Relaxed surfaces of RhPtAl2 (Fm-3m)

Miller indices refer to the conventional cell with roughly a = 6.0 Å. A slab's termination, or an adsorbate's site, needn't be the most stable one. Unless it was free, the lattice is the bulk crystal's, which may come from another functional.

A (110) slab (14 Al, 7 Pt and 7 Rh atoms), relaxed in PBEsol:
28
Lattice="4.2663 0 0 0 6.0335 0 0 0 27.139" pbc="T T F"
Al 2.133 1.503 7.074
Al 2.133 4.531 7.074
Rh 0 0 7.319
Pt 0 3.017 7.286
Al 0 1.51 9.287
Al 0 4.524 9.287
Pt 2.133 0 9.37
Rh 2.133 3.017 9.411
Rh 0 0 11.448
Pt 0 3.017 11.449
Al 2.133 1.505 11.451
Al 2.133 4.529 11.451
Pt 2.133 0 13.57
Al 0 1.506 13.57
Rh 2.133 3.017 13.57
Al 0 4.527 13.57
Rh 0 0 15.691
Al 2.133 1.505 15.688
Pt 0 3.017 15.69
Al 2.133 4.529 15.688
Rh 2.133 3.017 17.728
Pt 2.133 0 17.769
Al 0 1.51 17.852
Al 0 4.524 17.852
Rh 0 0 19.82
Pt 0 3.017 19.853
Al 2.133 1.503 20.065
Al 2.133 4.531 20.065

A (331) slab (32 Al, 16 Pt and 16 Rh atoms), relaxed in PBEsol:
64
Lattice="8.5327 0 0 2.1332 9.2983 0 0 0 25.4135" pbc="T T F"
Rh 2.132 9.041 7.48
Al 4.227 7.723 7.6
Al 8.572 7.717 7.601
Pt 2.136 6.222 8.039
Pt 6.399 6.33 8.033
Al 4.281 4.814 8.086
Al 8.519 4.823 8.094
Al 8.534 1.95 8.675
Rh 2.138 3.437 8.706
Rh 6.396 3.442 8.7
Al 4.268 1.984 8.788
Pt 2.184 0.529 9.277
Pt 6.349 0.518 9.275
Al 6.399 8.37 9.45
Al 2.135 8.295 9.669
Rh 4.288 6.876 10.073
Rh 8.513 6.868 10.081
Al 2.133 5.371 10.311
Al 6.401 5.371 10.299
Pt 4.27 3.938 10.688
Pt 8.529 3.915 10.669
Al 6.406 2.453 10.948
Al 2.126 2.452 10.963
Rh 4.269 0.997 11.34
Rh 8.53 1.007 11.377
Al 4.274 8.841 11.644
Al 8.525 8.835 11.642
Pt 6.391 7.361 12.044
Pt 2.143 7.356 12.054
Al 4.272 5.876 12.385
Al 8.527 5.858 12.376
Rh 2.133 4.411 12.7
Rh 6.4 4.398 12.713
Al 4.26 2.933 13.028
Al 8.539 2.951 13.038
Pt 2.142 1.448 13.369
Pt 6.39 1.453 13.36
Al 2.141 9.273 13.772
Al 6.392 9.266 13.77
Rh 8.535 7.802 14.036
Rh 4.264 7.812 14.073
Al 2.126 6.356 14.465
Al 6.407 6.357 14.451
Pt 4.263 4.871 14.726
Pt 8.536 4.894 14.745
Al 2.132 3.437 15.114
Al 6.4 3.437 15.102
Rh 4.245 1.933 15.341
Rh 8.553 1.941 15.332
Al 6.398 0.514 15.745
Al 2.134 0.439 15.964
Pt 2.184 8.291 16.138
Pt 6.348 8.28 16.137
Al 4.265 6.825 16.626
Rh 2.136 5.366 16.713
Rh 6.394 5.372 16.707
Al 8.532 6.859 16.738
Al 4.251 3.995 17.327
Al 8.547 3.986 17.319
Pt 2.134 2.479 17.381
Pt 6.397 2.587 17.374
Al 4.305 1.086 17.813
Al 8.493 1.092 17.813
Rh 8.533 9.066 17.933

A (221) slab (22 Al, 11 Pt and 11 Rh atoms), relaxed in PBEsol:
44
Lattice="4.2663 0 0 0 12.799 0 0 0 25.4015" pbc="T T F"
Al 2.133 4.166 7.382
Pt 0 2.844 7.858
Al 2.133 1.354 8.05
Rh 2.133 9.08 7.965
Al 0 7.816 8.169
Rh 0 0.075 8.798
Pt 2.133 6.33 8.77
Al 2.133 11.391 8.925
Al 0 5.009 9.1
Pt 0 10.046 9.693
Rh 2.133 3.576 9.866
Al 0 2.138 10.208
Al 2.133 8.561 10.229
Pt 2.133 0.743 10.713
Rh 0 7.123 10.784
Al 0 12.114 11.145
Al 2.133 5.703 11.224
Pt 0 4.277 11.749
Rh 2.133 10.722 11.691
Al 0 9.276 12.134
Al 2.133 2.828 12.245
Rh 0 1.422 12.701
Pt 2.133 7.822 12.701
Al 2.133 0.016 13.157
Al 0 6.367 13.267
Rh 2.133 4.921 13.711
Pt 0 11.367 13.653
Al 2.133 9.94 14.178
Al 0 3.529 14.256
Rh 0 8.52 14.618
Pt 2.133 2.101 14.688
Al 0 0.706 15.193
Al 2.133 7.082 15.173
Rh 2.133 12.067 15.535
Pt 0 5.597 15.709
Al 0 10.634 16.302
Al 2.133 4.253 16.476
Rh 0 2.769 16.603
Pt 2.133 9.314 16.631
Al 0 7.828 17.232
Al 2.133 1.491 17.352
Rh 2.133 6.563 17.437
Pt 0 0 17.544
Al 2.133 11.477 18.019

A (211) slab (18 Al, 9 Pt and 9 Rh atoms), relaxed in PBEsol:
36
Lattice="4.2663 0 0 0 10.4504 0 0 0 24.1927" pbc="T T F"
Al 2.133 1.222 7.199
Al 2.133 6.466 7.194
Rh 2.133 3.868 7.333
Pt 2.133 9.094 7.314
Al 0 2.945 8.134
Al 0 8.186 8.154
Rh 0 0.39 8.407
Pt 0 5.618 8.366
Pt 2.133 2.008 9.642
Al 2.133 4.589 9.608
Al 2.133 9.822 9.624
Rh 2.133 7.203 9.683
Al 0 1.006 10.827
Al 0 6.216 10.822
Pt 0 8.833 10.84
Rh 0 3.6 10.868
Rh 2.133 0 12.096
Al 2.133 2.607 12.095
Pt 2.133 5.225 12.096
Al 2.133 7.844 12.097
Rh 0 6.85 13.325
Pt 0 1.617 13.353
Al 0 4.234 13.371
Al 0 9.444 13.366
Rh 2.133 3.247 14.509
Al 2.133 0.629 14.569
Al 2.133 5.861 14.584
Pt 2.133 8.442 14.551
Pt 0 4.832 15.826
Rh 0 10.06 15.786
Al 0 2.264 16.038
Al 0 7.505 16.058
Pt 2.133 1.356 16.878
Rh 2.133 6.582 16.86
Al 2.133 3.985 16.998
Al 2.133 9.228 16.994
